Relaxed structures from a DFT study of NH2CH2CH2N adsorbed on Al/Ni-terminated NiAl(110)

They can include metastable forms and reference structures, such as a clean host or a free molecule. Learned potentials proposed many of the starting structures, and made any amorphous part.

A slab (Al32C2H6N2Ni32), relaxed in rev-vdW-DF2 with the first 32 atoms held:
74
Lattice="9.9787 0 0 -3.3262 9.408 0 0 0 22.5" pbc="T T F"
Ni 0 0 6
Al 2.495 0 6
Ni 4.989 0 6
Al 7.484 0 6
Al -0.832 2.352 6
Ni 1.663 2.352 6
Al 4.158 2.352 6
Ni 6.652 2.352 6
Ni -1.663 4.704 6
Al 0.832 4.704 6
Ni 3.326 4.704 6
Al 5.821 4.704 6
Al -2.495 7.056 6
Ni 0 7.056 6
Al 2.495 7.056 6
Ni 4.989 7.056 6
Al 0.832 1.176 8.037
Ni 3.326 1.176 8.037
Al 5.821 1.176 8.037
Ni 8.316 1.176 8.037
Ni 0 3.528 8.037
Al 2.495 3.528 8.037
Ni 4.989 3.528 8.037
Al 7.484 3.528 8.037
Al -0.832 5.88 8.037
Ni 1.663 5.88 8.037
Al 4.158 5.88 8.037
Ni 6.653 5.88 8.037
Ni -1.663 8.232 8.037
Al 0.832 8.232 8.037
Ni 3.326 8.232 8.037
Al 5.821 8.232 8.037
Al 7.497 0.026 10.031
Al -0.829 2.349 10.036
Ni 1.674 2.336 10.011
Ni 6.64 2.376 10.02
Al 0.81 4.682 10.03
Al 5.809 4.712 10.039
Ni 8.286 4.705 10.018
Ni -3.309 9.403 10.009
Al -0.821 9.401 10.044
Al 4.162 2.353 10.054
Ni 3.318 4.723 10.072
Al -2.491 7.051 10.052
Ni 0.044 7.075 10.116
Al 2.502 7.053 10.077
Ni 4.972 7.058 10.069
Ni 1.661 9.366 10.111
Ni 3.36 1.135 11.962
Ni 8.357 1.211 11.976
Ni -0.022 3.473 11.976
Ni 4.972 3.578 11.984
Ni 6.602 5.88 11.982
Ni -1.615 8.215 11.961
Al 5.842 1.262 12.146
Ni 1.493 5.644 12.057
Al -0.902 5.831 12.137
Ni 3.49 8.475 12.063
Al 0.864 1.152 12.163
Al 2.492 3.435 12.161
Al 7.474 3.535 12.166
Al 4.113 5.915 12.157
Al 5.911 8.266 12.157
Al 0.991 8.126 12.336
N 2.685 6.918 13.049
N 0.694 8.281 14.372
C 2.701 6.916 14.529
H -0.322 8.344 14.518
H 1.094 9.178 14.68
H 3.085 5.955 14.921
H 0.678 6.252 14.871
H 3.377 7.713 14.89
C 1.301 7.133 15.091
H 1.322 7.297 16.18

A slab (Al32C2H6N2Ni32), relaxed in rev-vdW-DF2 with the first 32 atoms held:
74
Lattice="9.9787 0 0 -3.3262 9.408 0 0 0 22.5" pbc="T T F"
Ni 0 0 6
Al 2.495 0 6
Ni 4.989 0 6
Al 7.484 0 6
Al -0.832 2.352 6
Ni 1.663 2.352 6
Al 4.158 2.352 6
Ni 6.652 2.352 6
Ni -1.663 4.704 6
Al 0.832 4.704 6
Ni 3.326 4.704 6
Al 5.821 4.704 6
Al -2.495 7.056 6
Ni 0 7.056 6
Al 2.495 7.056 6
Ni 4.989 7.056 6
Al 0.832 1.176 8.037
Ni 3.326 1.176 8.037
Al 5.821 1.176 8.037
Ni 8.316 1.176 8.037
Ni 0 3.528 8.037
Al 2.495 3.528 8.037
Ni 4.989 3.528 8.037
Al 7.484 3.528 8.037
Al -0.832 5.88 8.037
Ni 1.663 5.88 8.037
Al 4.158 5.88 8.037
Ni 6.653 5.88 8.037
Ni -1.663 8.232 8.037
Al 0.832 8.232 8.037
Ni 3.326 8.232 8.037
Al 5.821 8.232 8.037
Al 2.497 0.011 10.029
Ni 4.979 0.012 10.02
Al -0.824 2.347 10.047
Al 4.155 2.344 10.034
Ni 6.654 2.338 10.016
Ni 1.672 2.368 10.014
Al 0.831 4.705 10.046
Ni 3.349 4.707 10.046
Ni 0.011 7.065 10.02
Ni 4.984 7.056 10.034
Al 4.162 9.397 10.045
Al 5.826 4.706 10.067
Ni 8.296 4.716 10.071
Al 7.475 7.049 10.09
Al 2.5 7.065 10.059
Ni 6.638 9.354 10.105
Ni 4.979 3.45 11.943
Ni -1.597 8.28 11.946
Ni 8.33 1.149 11.962
Ni 3.344 1.169 11.976
Ni 0.021 3.523 11.98
Ni 6.753 5.783 12.039
Ni 1.656 5.862 11.973
Ni 3.318 8.293 11.953
Al 0.869 1.208 12.099
Al 7.51 3.466 12.143
Al -0.792 5.89 12.144
Al 4.097 5.86 12.143
Al 5.839 1.167 12.173
Al 2.508 3.518 12.173
Al 0.858 8.228 12.161
Al 5.872 8.294 12.553
N 5.413 6.56 13.269
N 6.298 8.693 14.604
C 5.524 6.405 14.719
H -2.893 9.341 14.715
H -2.407 7.071 14.926
H 5.795 5.374 15.004
H 5.468 9.15 15.004
H 4.544 6.626 15.19
C 6.567 7.384 15.252
H 6.548 7.451 16.351

A slab (Al32C2H6N2Ni32), relaxed in rev-vdW-DF2 with the first 32 atoms held:
74
Lattice="9.9787 0 0 -3.3262 9.408 0 0 0 22.5" pbc="T T F"
Ni 0 0 6
Al 2.495 0 6
Ni 4.989 0 6
Al 7.484 0 6
Al -0.832 2.352 6
Ni 1.663 2.352 6
Al 4.158 2.352 6
Ni 6.652 2.352 6
Ni -1.663 4.704 6
Al 0.832 4.704 6
Ni 3.326 4.704 6
Al 5.821 4.704 6
Al -2.495 7.056 6
Ni 0 7.056 6
Al 2.495 7.056 6
Ni 4.989 7.056 6
Al 0.832 1.176 8.037
Ni 3.326 1.176 8.037
Al 5.821 1.176 8.037
Ni 8.316 1.176 8.037
Ni 0 3.528 8.037
Al 2.495 3.528 8.037
Ni 4.989 3.528 8.037
Al 7.484 3.528 8.037
Al -0.832 5.88 8.037
Ni 1.663 5.88 8.037
Al 4.158 5.88 8.037
Ni 6.653 5.88 8.037
Ni -1.663 8.232 8.037
Al 0.832 8.232 8.037
Ni 3.326 8.232 8.037
Al 5.821 8.232 8.037
Ni 0.006 0.017 10.041
Ni 1.642 2.334 10.041
Al 4.145 2.337 10.026
Al 9.127 2.346 10.024
Ni 3.321 4.696 10.028
Al 5.793 4.725 10.041
Al -2.487 7.069 10.028
Al 2.509 7.063 10.041
Ni 4.996 7.083 10.036
Al -0.806 9.386 10.05
Ni 1.68 9.403 10.031
Al 7.506 0.032 10.105
Ni 6.653 2.378 10.051
Al 0.823 4.683 10.09
Ni 8.305 4.706 10.084
Ni 0.002 7.018 10.066
Ni 4.907 3.491 11.944
Ni 6.655 5.959 11.932
Ni 3.377 1.157 11.98
Ni 0.06 3.339 11.995
Ni 1.709 5.907 11.953
Ni -1.632 8.173 11.977
Ni 3.331 8.224 11.99
Al 0.96 1.066 12.142
Al 5.842 1.158 12.131
Ni 8.455 1.239 12.115
Al 7.282 3.633 12.12
Al 2.485 3.52 12.154
Al 4.173 5.877 12.152
Al 0.853 8.217 12.155
Al 5.83 8.258 12.177
Al -0.817 5.816 12.285
N 8.593 2.917 13.203
N -0.654 5.514 14.36
H 0.347 5.312 14.501
C 8.753 3.074 14.636
H -0.822 6.451 14.752
H 7.433 4.778 14.873
H -0.215 2.762 14.962
C -1.496 4.516 15.084
H 8.032 2.435 15.183
H -1.325 4.6 16.17

A slab (Al32C2H6N2Ni32), relaxed in rev-vdW-DF2 with the first 32 atoms held:
74
Lattice="9.9787 0 0 -3.3262 9.408 0 0 0 22.5" pbc="T T F"
Ni 0 0 6
Al 2.495 0 6
Ni 4.989 0 6
Al 7.484 0 6
Al -0.832 2.352 6
Ni 1.663 2.352 6
Al 4.158 2.352 6
Ni 6.652 2.352 6
Ni -1.663 4.704 6
Al 0.832 4.704 6
Ni 3.326 4.704 6
Al 5.821 4.704 6
Al -2.495 7.056 6
Ni 0 7.056 6
Al 2.495 7.056 6
Ni 4.989 7.056 6
Al 0.832 1.176 8.037
Ni 3.326 1.176 8.037
Al 5.821 1.176 8.037
Ni 8.316 1.176 8.037
Ni 0 3.528 8.037
Al 2.495 3.528 8.037
Ni 4.989 3.528 8.037
Al 7.484 3.528 8.037
Al -0.832 5.88 8.037
Ni 1.663 5.88 8.037
Al 4.158 5.88 8.037
Ni 6.653 5.88 8.037
Ni -1.663 8.232 8.037
Al 0.832 8.232 8.037
Ni 3.326 8.232 8.037
Al 5.821 8.232 8.037
Al 2.496 0.004 10.038
Al 7.488 0.003 10.038
Ni 9.959 0.016 10.014
Ni 6.649 2.335 10.024
Ni 1.653 2.35 10.044
Al 5.826 4.695 10.044
Al -2.495 7.062 10.041
Ni 0.001 7.072 10.032
Ni 5.006 7.057 10.024
Al 4.162 2.338 10.051
Al -0.82 2.374 10.104
Ni -1.631 4.708 10.076
Al 0.82 4.69 10.09
Ni 3.31 4.716 10.05
Al 2.5 7.059 10.056
Ni 1.664 9.381 10.062
Ni -1.709 8.287 11.921
Ni 3.335 1.143 11.99
Ni 8.299 1.141 11.988
Ni 5.016 3.497 11.98
Ni 1.82 5.805 11.98
Ni 6.671 5.858 11.973
Ni 3.376 8.256 11.957
Al 0.827 1.157 12.132
Al 2.561 3.471 12.097
Al 7.462 3.496 12.109
Al -0.865 5.939 12.126
Al 4.23 5.868 12.142
Al 5.822 1.151 12.19
Ni 0.012 3.52 12.159
Al 0.824 8.214 12.239
Al 5.833 8.218 12.168
N 0.529 6.597 13.243
N -0.024 3.913 14.304
H 0.138 2.954 14.625
H -0.983 4.141 14.599
H 1.942 4.565 14.625
C 0.662 6.307 14.665
C 0.932 4.832 14.975
H 1.494 6.885 15.111
H -0.265 6.62 15.187
H 0.899 4.695 16.071

A slab (Al32C2H6N2Ni32), relaxed in rev-vdW-DF2 with the first 32 atoms held:
74
Lattice="9.9787 0 0 -3.3262 9.408 0 0 0 22.5" pbc="T T F"
Ni 0 0 6
Al 2.495 0 6
Ni 4.989 0 6
Al 7.484 0 6
Al -0.832 2.352 6
Ni 1.663 2.352 6
Al 4.158 2.352 6
Ni 6.652 2.352 6
Ni -1.663 4.704 6
Al 0.832 4.704 6
Ni 3.326 4.704 6
Al 5.821 4.704 6
Al -2.495 7.056 6
Ni 0 7.056 6
Al 2.495 7.056 6
Ni 4.989 7.056 6
Al 0.832 1.176 8.037
Ni 3.326 1.176 8.037
Al 5.821 1.176 8.037
Ni 8.316 1.176 8.037
Ni 0 3.528 8.037
Al 2.495 3.528 8.037
Ni 4.989 3.528 8.037
Al 7.484 3.528 8.037
Al -0.832 5.88 8.037
Ni 1.663 5.88 8.037
Al 4.158 5.88 8.037
Ni 6.653 5.88 8.037
Ni -1.663 8.232 8.037
Al 0.832 8.232 8.037
Ni 3.326 8.232 8.037
Al 5.821 8.232 8.037
Ni 0.011 0.008 10.037
Al 7.502 0.024 10.016
Ni 6.655 2.345 10.021
Al 9.14 2.345 10.038
Al 0.808 4.688 10.029
Al 5.806 4.706 10.047
Ni 8.285 4.691 10.012
Al 2.498 0.012 10.064
Ni 4.988 0.003 10.052
Ni 1.658 2.373 10.067
Al 4.15 2.351 10.05
Ni 3.322 4.69 10.058
Ni 0.022 7.073 10.084
Al 2.502 7.066 10.057
Ni 4.971 7.062 10.055
Al 7.479 7.061 10.052
Ni -0.054 3.493 11.949
Ni 5.013 3.498 11.933
Ni 1.513 5.931 11.897
Ni 3.386 8.334 11.91
Ni 3.314 1.194 12.003
Ni 8.315 1.183 11.978
Ni 6.618 5.888 11.979
Ni -1.675 8.262 11.979
Al -0.914 5.873 12.097
Al 0.828 1.195 12.197
Al 5.815 1.195 12.161
Al 7.466 3.531 12.162
Al 4.152 5.879 12.198
Al 5.827 8.245 12.171
Al 2.498 3.565 12.279
Al 0.83 8.256 12.319
N 2.701 5.225 13.274
N 1.066 7.828 14.392
H 3.157 7.617 14.471
C 2.341 5.606 14.639
H 0.211 7.33 14.678
H 1.009 8.756 14.833
H 1.372 5.146 14.92
C 2.279 7.117 14.92
H 3.097 5.202 15.341
H 2.323 7.263 16.012
